Relaxed structures from a DFT study of S at the coincidence interface of Rh(111) with bcc Ta(110)

They can include metastable forms and reference structures, such as a clean host or a free molecule. Learned potentials proposed many of the starting structures, and made any amorphous part.

A periodic cell (Rh83STa40), relaxed in r2SCAN with the first 22 atoms held:
124
Lattice="-4.0309 6.9817 0 -6.7181 -6.9817 0 -1.6862 0.5122 24.852" pbc="T T T"
Ta -6.962 -2.056 20.617
Ta -7.423 0.761 20.642
Ta -2.049 0.761 20.642
Ta -5.618 4.926 20.617
Ta -9.33 -3.496 20.652
Ta -9.821 -0.754 20.651
Ta -4.446 -0.754 20.651
Ta -10.343 2.073 20.652
Ta -4.969 2.073 20.652
Ta -7.986 3.486 20.652
Rh -5.959 -2.443 22.842
Rh -4.616 4.539 22.842
Rh -7.479 -4.71 22.873
Rh -8.701 -2.368 22.888
Rh -7.414 -0.171 22.936
Rh -8.74 2.199 22.877
Rh -3.366 2.199 22.877
Rh -6.136 2.272 22.873
Rh -7.358 4.614 22.888
Rh -6.07 6.811 22.936
Rh -10.134 -0.016 22.974
Rh -4.759 -0.016 22.974
Rh -7.077 -6.021 0.296
Rh -8.39 -3.692 0.297
Rh -5.714 -3.667 0.271
Rh -9.751 -1.362 0.302
Rh -4.379 -1.36 0.302
Rh -7.096 -1.331 0.313
Rh -1.722 -1.331 0.313
Rh -8.435 1.011 0.312
Rh -5.734 0.962 0.295
Rh -3.06 1.009 0.313
Rh -7.047 3.29 0.294
Rh -4.371 3.314 0.271
Rh -7.072 -4.429 2.479
Rh -8.421 -2.106 2.489
Rh -5.735 -2.104 2.487
Rh -3.047 -2.107 2.486
Rh -9.769 0.223 2.485
Rh -7.083 0.227 2.486
Rh -4.396 0.222 2.486
Rh -1.709 0.227 2.484
Rh -8.418 2.561 2.483
Rh -5.728 2.552 2.48
Rh -3.044 2.562 2.483
Rh -4.391 4.877 2.486
Rh -5.741 -5.186 4.669
Rh -7.083 -2.864 4.68
Rh -4.396 -2.864 4.682
Rh -8.426 -0.532 4.674
Rh -5.74 -0.534 4.682
Rh -3.051 -0.536 4.674
Rh -7.08 1.799 4.671
Rh -4.393 1.786 4.667
Rh -1.705 1.795 4.673
Rh -5.742 4.117 4.677
Rh -3.052 4.116 4.68
Rh -4.397 6.448 4.675
Rh -7.089 -5.947 6.865
Rh -8.442 -3.621 6.875
Rh -5.749 -3.633 6.873
Rh -9.772 -1.29 6.852
Rh -7.085 -1.295 6.865
Rh -4.4 -1.29 6.869
Rh -8.431 1.037 6.863
Rh -5.753 1.044 6.865
Rh -3.065 1.038 6.858
Rh -7.096 3.366 6.878
Rh -4.41 3.354 6.862
Rh -5.743 5.686 6.861
Rh -8.407 -2.047 9.036
Rh -7.076 0.27 9.044
Rh -4.421 4.899 9.032
Rh -7.134 -4.357 9.072
Rh -5.741 -2.078 9.054
Rh -3.072 -2.025 9.06
Rh -9.792 0.32 9.066
Rh -4.425 0.302 9.055
Rh -1.748 0.287 9.051
Rh -8.451 2.611 9.09
Rh -5.785 2.626 9.073
Rh -3.09 2.591 9.067
S -10.728 -0.787 10.864
Rh -5.731 -0.537 11.194
Rh -9.696 -2.817 11.334
Rh -4.3 -2.815 11.331
Rh -3.112 -0.37 11.293
Rh -7.164 1.802 11.308
Rh -1.791 1.805 11.268
Rh -7.089 -2.779 11.378
Rh -8.447 -0.385 11.359
Rh -9.882 1.923 11.431
Rh -4.513 1.929 11.411
Rh -5.688 4.392 11.491
Ta -11.33 -0.135 13.154
Ta -7.753 -4.346 13.546
Ta -5.456 -2.831 13.57
Ta -8.338 -1.575 13.589
Ta -3.016 -1.515 13.586
Ta -5.99 0.007 13.566
Ta -8.846 1.293 13.607
Ta -3.453 1.272 13.581
Ta -6.467 2.741 13.565
Ta -4.064 4.049 13.627
Ta -6.327 -4.953 15.939
Ta -9.29 -3.575 15.923
Ta -6.888 -2.171 15.945
Ta -9.868 -0.774 15.855
Ta -4.475 -0.753 15.928
Ta -7.425 0.628 15.94
Ta -2.002 0.604 15.865
Ta -7.977 3.436 15.925
Ta -5.548 4.799 15.934
Ta -4.989 2.029 15.962
Ta -7.813 -4.234 18.276
Ta -5.427 -2.812 18.269
Ta -8.382 -1.433 18.267
Ta -3 -1.422 18.27
Ta -11.313 -0.042 18.27
Ta -5.941 -0.027 18.296
Ta -8.905 1.366 18.275
Ta -3.518 1.371 18.279
Ta -6.477 2.753 18.292
Ta -4.081 4.154 18.26

A periodic cell (Rh83STa40), relaxed in r2SCAN with the first 22 atoms held:
124
Lattice="-4.0309 6.9817 0 -6.7181 -6.9817 0 -1.6862 0.5122 24.852" pbc="T T T"
Ta -6.962 -2.056 20.617
Ta -7.423 0.761 20.642
Ta -2.049 0.761 20.642
Ta -5.618 4.926 20.617
Ta -9.33 -3.496 20.652
Ta -9.821 -0.754 20.651
Ta -4.446 -0.754 20.651
Ta -10.343 2.073 20.652
Ta -4.969 2.073 20.652
Ta -7.986 3.486 20.652
Rh -5.959 -2.443 22.842
Rh -4.616 4.539 22.842
Rh -7.479 -4.71 22.873
Rh -8.701 -2.368 22.888
Rh -7.414 -0.171 22.936
Rh -8.74 2.199 22.877
Rh -3.366 2.199 22.877
Rh -6.136 2.272 22.873
Rh -7.358 4.614 22.888
Rh -6.07 6.811 22.936
Rh -10.134 -0.016 22.974
Rh -4.759 -0.016 22.974
Rh -7.009 -6.06 0.294
Rh -8.323 -3.731 0.294
Rh -5.649 -3.704 0.265
Rh -9.691 -1.403 0.298
Rh -7.033 -1.369 0.315
Rh -4.318 -1.404 0.297
Rh -1.659 -1.369 0.317
Rh -5.665 0.921 0.294
Rh -8.365 0.97 0.32
Rh -2.989 0.97 0.321
Rh -6.98 3.251 0.294
Rh -4.305 3.278 0.266
Rh -6.962 -4.495 2.48
Rh -8.315 -2.171 2.485
Rh -5.631 -2.169 2.483
Rh -2.938 -2.171 2.485
Rh -9.66 0.158 2.488
Rh -6.975 0.164 2.486
Rh -4.286 0.157 2.486
Rh -1.6 0.163 2.49
Rh -8.309 2.496 2.484
Rh -5.617 2.486 2.476
Rh -2.934 2.496 2.484
Rh -4.284 4.812 2.482
Rh -5.589 -5.275 4.676
Rh -6.934 -2.945 4.673
Rh -4.256 -2.941 4.662
Rh -8.279 -0.624 4.681
Rh -5.593 -0.622 4.678
Rh -2.903 -0.623 4.685
Rh -6.936 1.706 4.672
Rh -4.247 1.703 4.673
Rh -1.558 1.706 4.676
Rh -5.593 4.032 4.67
Rh -2.904 4.031 4.673
Rh -4.247 6.357 4.676
Rh -4.215 3.248 6.844
Rh -6.916 3.258 6.848
Rh -6.893 -6.055 6.86
Rh -8.246 -3.722 6.861
Rh -5.557 -3.731 6.862
Rh -9.589 -1.408 6.877
Rh -6.899 -1.413 6.875
Rh -4.219 -1.403 6.879
Rh -8.235 0.922 6.873
Rh -5.555 0.922 6.854
Rh -2.865 0.924 6.869
Rh -5.558 5.567 6.867
Rh -6.877 -4.494 9.039
Rh -6.837 0.107 9.04
Rh -1.441 0.106 9.027
Rh -5.587 2.476 9.017
Rh -8.218 -2.172 9.092
Rh -5.525 -2.195 9.085
Rh -9.531 0.134 9.075
Rh -4.161 0.128 9.123
Rh -8.221 2.469 9.056
Rh -2.803 2.463 9.063
Rh -6.886 4.81 9.063
Rh -4.183 4.801 9.051
S -4.247 1.967 10.775
Rh -9.546 1.719 11.215
Rh -8.098 -5.386 11.277
Rh -6.881 -2.989 11.346
Rh -8.087 -0.601 11.301
Rh -2.664 -0.644 11.259
Rh -4.069 -3.039 11.407
Rh -10.707 -0.758 11.377
Rh -5.328 -0.732 11.419
Rh -6.816 1.602 11.383
Rh -5.491 3.942 11.353
Rh -9.506 -3.153 11.474
Ta -3.767 1.423 13.127
Ta -8.038 -4.182 13.578
Ta -5.591 -2.845 13.571
Ta -8.579 -1.461 13.588
Ta -3.274 -1.349 13.569
Ta -6.223 0.007 13.601
Ta -9.013 1.313 13.575
Ta -6.699 2.871 13.597
Ta -4.278 4.254 13.629
Ta -4.881 7.028 13.555
Ta -6.484 -4.895 15.922
Ta -9.448 -3.461 15.933
Ta -7.015 -2.105 15.935
Ta -10.005 -0.691 15.95
Ta -4.635 -0.685 15.929
Ta -2.238 0.729 15.869
Ta -5.12 2.109 15.856
Ta -8.111 3.506 15.948
Ta -5.708 4.91 15.932
Ta -7.557 0.711 15.954
Ta -7.889 -4.195 18.272
Ta -5.496 -2.798 18.274
Ta -8.439 -1.388 18.29
Ta -3.073 -1.381 18.275
Ta -11.393 0.003 18.284
Ta -6.004 0.009 18.282
Ta -8.973 1.399 18.291
Ta -3.598 1.416 18.262
Ta -6.538 2.795 18.272
Ta -4.155 4.2 18.261

A periodic cell (Rh83STa40), relaxed in r2SCAN with the first 22 atoms held:
124
Lattice="-4.0309 6.9817 0 -6.7181 -6.9817 0 -1.6862 0.5122 24.852" pbc="T T T"
Ta -6.962 -2.056 20.617
Ta -7.423 0.761 20.642
Ta -2.049 0.761 20.642
Ta -5.618 4.926 20.617
Ta -9.33 -3.496 20.652
Ta -9.821 -0.754 20.651
Ta -4.446 -0.754 20.651
Ta -10.343 2.073 20.652
Ta -4.969 2.073 20.652
Ta -7.986 3.486 20.652
Rh -5.959 -2.443 22.842
Rh -4.616 4.539 22.842
Rh -7.479 -4.71 22.873
Rh -8.701 -2.368 22.888
Rh -7.414 -0.171 22.936
Rh -8.74 2.199 22.877
Rh -3.366 2.199 22.877
Rh -6.136 2.272 22.873
Rh -7.358 4.614 22.888
Rh -6.07 6.811 22.936
Rh -10.134 -0.016 22.974
Rh -4.759 -0.016 22.974
Rh -7.131 -6.044 0.298
Rh -8.443 -3.718 0.298
Rh -5.766 -3.691 0.274
Rh -9.8 -1.385 0.3
Rh -7.144 -1.357 0.308
Rh -4.425 -1.385 0.298
Rh -1.769 -1.358 0.31
Rh -5.788 0.937 0.294
Rh -8.491 0.986 0.313
Rh -3.117 0.985 0.316
Rh -7.1 3.265 0.299
Rh -4.423 3.291 0.275
Rh -7.159 -4.469 2.485
Rh -8.508 -2.147 2.486
Rh -5.824 -2.146 2.486
Rh -3.134 -2.146 2.484
Rh -9.856 0.182 2.485
Rh -7.171 0.187 2.485
Rh -4.482 0.182 2.484
Rh -1.795 0.189 2.488
Rh -8.505 2.52 2.483
Rh -5.815 2.511 2.482
Rh -3.13 2.521 2.486
Rh -4.478 4.837 2.486
Rh -5.857 -5.242 4.673
Rh -7.204 -2.915 4.68
Rh -4.517 -2.92 4.68
Rh -8.546 -0.587 4.673
Rh -5.857 -0.584 4.665
Rh -3.169 -0.594 4.671
Rh -7.203 1.737 4.677
Rh -4.519 1.74 4.67
Rh -1.826 1.738 4.682
Rh -5.86 4.063 4.677
Rh -3.172 4.065 4.682
Rh -4.512 6.394 4.674
Rh -5.902 5.625 6.85
Rh -7.251 -6.016 6.874
Rh -8.586 -3.686 6.86
Rh -5.898 -3.697 6.871
Rh -9.923 -1.359 6.87
Rh -7.24 -1.363 6.867
Rh -4.561 -1.352 6.856
Rh -8.592 0.958 6.874
Rh -5.911 0.969 6.872
Rh -3.224 0.97 6.858
Rh -7.246 3.294 6.866
Rh -4.557 3.288 6.866
Rh -7.264 -4.463 9.047
Rh -5.901 -2.155 9.037
Rh -3.25 -2.109 9.036
Rh -1.933 0.192 9.046
Rh -4.617 4.852 9.038
Rh -8.618 -2.102 9.074
Rh -10.017 0.21 9.083
Rh -7.299 0.191 9.073
Rh -4.645 0.211 9.059
Rh -8.632 2.499 9.082
Rh -5.963 2.533 9.058
Rh -3.279 2.502 9.068
S -2.856 3.827 10.909
Rh -4.553 -2.934 11.233
Rh -5.995 4.107 11.249
Rh -4.744 6.352 11.235
Rh -6.049 -0.652 11.271
Rh -3.372 -0.486 11.296
Rh -7.281 -2.874 11.364
Rh -8.793 -0.536 11.416
Rh -7.318 1.694 11.351
Rh -1.948 1.739 11.357
Rh -10.042 1.764 11.448
Rh -4.678 1.827 11.475
Ta -3.83 4.253 13.168
Ta -2.707 -1.382 13.525
Ta -6.23 2.849 13.547
Ta -7.557 -4.209 13.607
Ta -5.263 -2.687 13.574
Ta -8.055 -1.367 13.617
Ta -11.012 0.035 13.572
Ta -5.69 0.118 13.578
Ta -3.268 1.409 13.615
Ta -8.647 1.472 13.611
Ta -9.175 -3.456 15.848
Ta -9.668 -0.671 15.932
Ta -4.291 -0.666 15.929
Ta -7.267 0.738 15.946
Ta -1.874 0.721 15.932
Ta -4.842 2.113 15.935
Ta -7.8 3.534 15.914
Ta -5.352 4.903 15.857
Ta -6.176 -4.866 15.962
Ta -6.73 -2.075 15.957
Ta -4.008 4.205 18.242
Ta -7.746 -4.179 18.274
Ta -5.346 -2.766 18.276
Ta -8.307 -1.384 18.269
Ta -11.244 0.009 18.29
Ta -5.87 0.015 18.299
Ta -8.826 1.427 18.294
Ta -3.448 1.418 18.274
Ta -6.394 2.812 18.272
Ta -6.95 5.607 18.263

A periodic cell (Rh83STa40), relaxed in r2SCAN with the first 22 atoms held:
124
Lattice="-4.0309 6.9817 0 -6.7181 -6.9817 0 -1.6862 0.5122 24.852" pbc="T T T"
Ta -6.962 -2.056 20.617
Ta -7.423 0.761 20.642
Ta -2.049 0.761 20.642
Ta -5.618 4.926 20.617
Ta -9.33 -3.496 20.652
Ta -9.821 -0.754 20.651
Ta -4.446 -0.754 20.651
Ta -10.343 2.073 20.652
Ta -4.969 2.073 20.652
Ta -7.986 3.486 20.652
Rh -5.959 -2.443 22.842
Rh -4.616 4.539 22.842
Rh -7.479 -4.71 22.873
Rh -8.701 -2.368 22.888
Rh -7.414 -0.171 22.936
Rh -8.74 2.199 22.877
Rh -3.366 2.199 22.877
Rh -6.136 2.272 22.873
Rh -7.358 4.614 22.888
Rh -6.07 6.811 22.936
Rh -10.134 -0.016 22.974
Rh -4.759 -0.016 22.974
Rh -7.049 -6.042 0.296
Rh -8.365 -3.714 0.296
Rh -5.69 -3.687 0.269
Rh -9.729 -1.385 0.3
Rh -7.073 -1.352 0.314
Rh -4.354 -1.385 0.297
Rh -1.697 -1.353 0.313
Rh -5.709 0.938 0.294
Rh -8.409 0.988 0.316
Rh -3.035 0.987 0.316
Rh -7.021 3.268 0.295
Rh -4.346 3.292 0.27
Rh -7.026 -4.464 2.479
Rh -8.382 -2.143 2.487
Rh -5.695 -2.139 2.485
Rh -3.006 -2.144 2.484
Rh -9.728 0.187 2.487
Rh -7.042 0.192 2.487
Rh -4.354 0.187 2.486
Rh -1.667 0.192 2.486
Rh -8.374 2.526 2.483
Rh -5.686 2.514 2.483
Rh -3.003 2.525 2.482
Rh -4.352 4.842 2.484
Rh -5.679 -5.234 4.671
Rh -7.032 -2.909 4.678
Rh -4.339 -2.908 4.676
Rh -8.371 -0.582 4.679
Rh -5.686 -0.582 4.676
Rh -2.992 -0.585 4.673
Rh -7.026 1.748 4.682
Rh -4.334 1.742 4.673
Rh -1.645 1.746 4.666
Rh -5.687 4.068 4.678
Rh -3 4.071 4.675
Rh -4.336 6.398 4.678
Rh -7.002 -6.005 6.857
Rh -8.372 -3.68 6.857
Rh -5.677 -3.683 6.855
Rh -9.702 -1.358 6.878
Rh -7.014 -1.359 6.875
Rh -4.324 -1.346 6.865
Rh -8.356 0.973 6.873
Rh -5.668 0.976 6.868
Rh -2.976 0.969 6.855
Rh -7.036 3.306 6.881
Rh -4.34 3.289 6.856
Rh -5.669 5.618 6.862
Rh -7.027 -4.423 9.036
Rh -5.64 -2.141 9.045
Rh -1.582 0.152 9.013
Rh -3.023 2.514 9.04
Rh -4.331 4.803 9.043
Rh -8.368 -2.107 9.083
Rh -2.979 -2.097 9.074
Rh -9.679 0.189 9.083
Rh -6.96 0.186 9.05
Rh -4.306 0.218 9.071
Rh -8.388 2.522 9.07
Rh -5.716 2.548 9.06
S -8.302 -5.157 10.92
Rh -4.271 -2.94 11.345
Rh -10.786 -0.845 11.335
Rh -5.462 -0.649 11.254
Rh -8.253 -0.495 11.277
Rh -7.161 1.726 11.294
Rh -5.714 4.145 11.315
Rh -9.5 -3.203 11.41
Rh -6.941 -2.747 11.359
Rh -2.763 -0.144 11.365
Rh -9.995 1.747 11.41
Rh -4.59 1.807 11.447
Ta -7.867 -4.248 13.52
Ta -3.095 -1.465 13.517
Ta -6.075 0.025 13.536
Ta -6.552 2.793 13.547
Ta -5.52 -2.827 13.578
Ta -8.463 -1.521 13.551
Ta -11.432 -0.022 13.573
Ta -8.904 1.302 13.591
Ta -3.56 1.345 13.641
Ta -4.182 4.159 13.559
Ta -6.396 -4.914 15.928
Ta -9.355 -3.516 15.905
Ta -6.94 -2.125 15.93
Ta -9.904 -0.726 15.924
Ta -4.537 -0.711 15.911
Ta -7.473 0.675 15.934
Ta -2.097 0.669 15.94
Ta -5.059 2.08 15.949
Ta -8.032 3.475 15.919
Ta -5.608 4.863 15.917
Ta -7.842 -4.205 18.278
Ta -5.454 -2.797 18.258
Ta -8.404 -1.41 18.272
Ta -3.031 -1.403 18.271
Ta -11.343 -0.011 18.286
Ta -5.97 -0.008 18.287
Ta -8.928 1.394 18.277
Ta -3.552 1.397 18.281
Ta -6.501 2.785 18.28
Ta -4.108 4.185 18.256

A periodic cell (Rh83STa40), relaxed in r2SCAN with the first 22 atoms held:
124
Lattice="-4.0309 6.9817 0 -6.7181 -6.9817 0 -1.6862 0.5122 24.852" pbc="T T T"
Ta -6.962 -2.056 20.617
Ta -7.423 0.761 20.642
Ta -2.049 0.761 20.642
Ta -5.618 4.926 20.617
Ta -9.33 -3.496 20.652
Ta -9.821 -0.754 20.651
Ta -4.446 -0.754 20.651
Ta -10.343 2.073 20.652
Ta -4.969 2.073 20.652
Ta -7.986 3.486 20.652
Rh -5.959 -2.443 22.842
Rh -4.616 4.539 22.842
Rh -7.479 -4.71 22.873
Rh -8.701 -2.368 22.888
Rh -7.414 -0.171 22.936
Rh -8.74 2.199 22.877
Rh -3.366 2.199 22.877
Rh -6.136 2.272 22.873
Rh -7.358 4.614 22.888
Rh -6.07 6.811 22.936
Rh -10.134 -0.016 22.974
Rh -4.759 -0.016 22.974
Rh -7.06 -6.055 0.291
Rh -8.375 -3.728 0.294
Rh -5.698 -3.702 0.268
Rh -9.738 -1.399 0.297
Rh -7.081 -1.367 0.312
Rh -4.362 -1.399 0.297
Rh -1.705 -1.367 0.313
Rh -5.717 0.924 0.293
Rh -8.418 0.973 0.316
Rh -3.044 0.974 0.316
Rh -7.03 3.253 0.292
Rh -4.355 3.279 0.266
Rh -7.046 -4.491 2.476
Rh -8.396 -2.167 2.484
Rh -5.71 -2.165 2.482
Rh -3.021 -2.166 2.484
Rh -9.746 0.16 2.482
Rh -7.057 0.167 2.484
Rh -4.366 0.162 2.483
Rh -1.682 0.166 2.485
Rh -8.393 2.501 2.479
Rh -5.701 2.491 2.478
Rh -3.018 2.501 2.483
Rh -4.368 4.818 2.482
Rh -5.702 -5.271 4.663
Rh -4.362 -2.951 4.671
Rh -7.051 -2.946 4.673
Rh -8.387 -0.617 4.674
Rh -5.704 -0.618 4.67
Rh -3.019 -0.621 4.681
Rh -7.046 1.712 4.67
Rh -4.363 1.713 4.67
Rh -1.674 1.714 4.671
Rh -5.705 4.035 4.672
Rh -3.018 4.038 4.673
Rh -4.356 6.367 4.684
Rh -7.045 -6.054 6.849
Rh -8.397 -3.722 6.865
Rh -5.706 -3.739 6.856
Rh -9.722 -1.395 6.873
Rh -7.038 -1.401 6.86
Rh -4.352 -1.397 6.859
Rh -8.387 0.934 6.865
Rh -5.699 0.932 6.861
Rh -3.012 0.93 6.859
Rh -4.359 3.248 6.866
Rh -7.051 3.254 6.868
Rh -5.691 5.573 6.86
Rh -7.076 -4.512 9.021
Rh -8.375 -2.169 9.043
Rh -5.677 -2.21 9.005
Rh -3.003 -2.163 9.05
Rh -7.024 0.136 9.033
Rh -1.639 0.118 9.028
Rh -4.363 0.16 9.046
Rh -4.324 4.78 9.036
Rh -9.738 0.182 9.068
Rh -8.411 2.477 9.085
Rh -5.716 2.497 9.054
Rh -3.019 2.463 9.079
Rh -5.666 -0.774 11.235
Rh -2.997 -0.583 11.247
Rh -4.305 6.309 11.238
Rh -8.4 -0.418 11.34
Rh -1.729 1.595 11.288
Rh -7.063 1.693 11.3
Rh -4.455 1.685 11.331
Rh -9.888 1.866 11.348
Rh -5.638 4.071 11.323
Rh -9.557 -3.027 11.389
Rh -4.168 -2.992 11.356
S -7.268 -2.455 11.545
Ta -7.816 -4.113 13.525
Ta -5.449 -2.722 13.527
Ta -11.362 0.124 13.547
Ta -5.988 0.114 13.547
Ta -3.011 -1.402 13.575
Ta -8.853 1.435 13.573
Ta -3.459 1.425 13.571
Ta -6.483 2.853 13.554
Ta -4.135 4.273 13.566
Ta -8.445 -1.368 13.659
Ta -6.357 -4.84 15.931
Ta -9.323 -3.442 15.92
Ta -6.897 -2.057 15.931
Ta -4.488 -0.651 15.915
Ta -7.429 0.738 15.922
Ta -2.054 0.739 15.928
Ta -4.997 2.135 15.937
Ta -7.988 3.538 15.918
Ta -5.563 4.919 15.933
Ta -9.881 -0.645 15.95
Ta -7.824 -4.17 18.279
Ta -5.437 -2.768 18.258
Ta -8.383 -1.372 18.28
Ta -3.012 -1.377 18.27
Ta -11.326 0.022 18.292
Ta -5.948 0.023 18.283
Ta -8.907 1.43 18.278
Ta -3.528 1.427 18.276
Ta -6.482 2.804 18.279
Ta -4.092 4.21 18.264

A periodic cell (Rh83STa40), relaxed in r2SCAN with the first 22 atoms held:
124
Lattice="-4.0309 6.9817 0 -6.7181 -6.9817 0 -1.6862 0.5122 24.852" pbc="T T T"
Ta -6.962 -2.056 20.617
Ta -7.423 0.761 20.642
Ta -2.049 0.761 20.642
Ta -5.618 4.926 20.617
Ta -9.33 -3.496 20.652
Ta -9.821 -0.754 20.651
Ta -4.446 -0.754 20.651
Ta -10.343 2.073 20.652
Ta -4.969 2.073 20.652
Ta -7.986 3.486 20.652
Rh -5.959 -2.443 22.842
Rh -4.616 4.539 22.842
Rh -7.479 -4.71 22.873
Rh -8.701 -2.368 22.888
Rh -7.414 -0.171 22.936
Rh -8.74 2.199 22.877
Rh -3.366 2.199 22.877
Rh -6.136 2.272 22.873
Rh -7.358 4.614 22.888
Rh -6.07 6.811 22.936
Rh -10.134 -0.016 22.974
Rh -4.759 -0.016 22.974
Rh -7.072 -6.046 0.291
Rh -8.384 -3.717 0.294
Rh -5.71 -3.693 0.269
Rh -9.747 -1.389 0.296
Rh -7.092 -1.357 0.308
Rh -4.373 -1.388 0.296
Rh -1.717 -1.357 0.308
Rh -5.728 0.936 0.291
Rh -8.431 0.985 0.313
Rh -3.056 0.985 0.311
Rh -7.043 3.263 0.292
Rh -4.365 3.289 0.267
Rh -7.07 -4.474 2.481
Rh -8.417 -2.148 2.482
Rh -5.731 -2.145 2.479
Rh -3.039 -2.148 2.477
Rh -9.764 0.178 2.478
Rh -7.079 0.185 2.475
Rh -4.388 0.18 2.48
Rh -1.703 0.184 2.478
Rh -8.408 2.523 2.491
Rh -5.717 2.509 2.472
Rh -3.038 2.519 2.477
Rh -4.386 4.835 2.481
Rh -5.731 -5.248 4.66
Rh -7.076 -2.919 4.672
Rh -4.39 -2.923 4.663
Rh -8.418 -0.591 4.668
Rh -5.729 -0.59 4.666
Rh -3.044 -0.592 4.666
Rh -7.073 1.736 4.658
Rh -4.385 1.737 4.663
Rh -1.695 1.739 4.663
Rh -5.732 4.061 4.671
Rh -3.044 4.06 4.678
Rh -4.388 6.389 4.671
Rh -7.074 -6.012 6.85
Rh -3.042 0.949 6.846
Rh -5.72 0.954 6.836
Rh -8.432 -3.694 6.871
Rh -5.737 -3.707 6.855
Rh -9.756 -1.364 6.862
Rh -7.059 -1.37 6.851
Rh -4.387 -1.361 6.854
Rh -8.413 0.974 6.851
Rh -7.092 3.296 6.856
Rh -4.392 3.269 6.857
Rh -5.735 5.612 6.862
Rh -7.116 -4.444 9.05
Rh -5.727 -2.185 9.009
Rh -3.061 -2.083 9.017
Rh -9.763 0.212 9.048
Rh -7.088 0.175 9.009
Rh -1.624 0.174 9.02
Rh -4.372 4.827 9.039
Rh -8.411 -2.112 9.051
Rh -8.451 2.529 9.064
Rh -3.073 2.47 9.08
Rh -5.799 2.578 9.068
S -4.61 0.662 9.493
Rh -5.718 -0.607 11.183
Rh -3.06 -0.467 11.216
Rh -4.36 6.36 11.228
Rh -9.69 -2.9 11.323
Rh -4.334 -2.894 11.276
Rh -7.089 -2.836 11.334
Rh -8.427 -0.48 11.274
Rh -7.167 1.734 11.338
Rh -1.752 1.72 11.326
Rh -9.871 1.802 11.377
Rh -5.767 4.185 11.352
Rh -4.529 1.898 11.49
Ta -5.443 -2.741 13.54
Ta -2.979 -1.436 13.536
Ta -7.793 -4.164 13.554
Ta -8.356 -1.437 13.562
Ta -11.335 0.08 13.561
Ta -5.958 0.079 13.552
Ta -8.836 1.382 13.597
Ta -3.439 1.378 13.633
Ta -6.46 2.817 13.569
Ta -4.102 4.236 13.564
Ta -9.314 -3.474 15.929
Ta -6.887 -2.088 15.924
Ta -9.845 -0.688 15.92
Ta -4.467 -0.687 15.913
Ta -7.412 0.706 15.937
Ta -2.03 0.709 15.949
Ta -7.976 3.506 15.924
Ta -5.554 4.892 15.926
Ta -6.328 -4.877 15.951
Ta -4.989 2.107 15.96
Ta -7.814 -4.186 18.283
Ta -5.427 -2.783 18.259
Ta -8.376 -1.389 18.271
Ta -3.004 -1.388 18.271
Ta -11.315 0.005 18.292
Ta -5.941 0.005 18.288
Ta -8.897 1.41 18.283
Ta -3.524 1.411 18.286
Ta -6.473 2.796 18.284
Ta -4.084 4.198 18.264
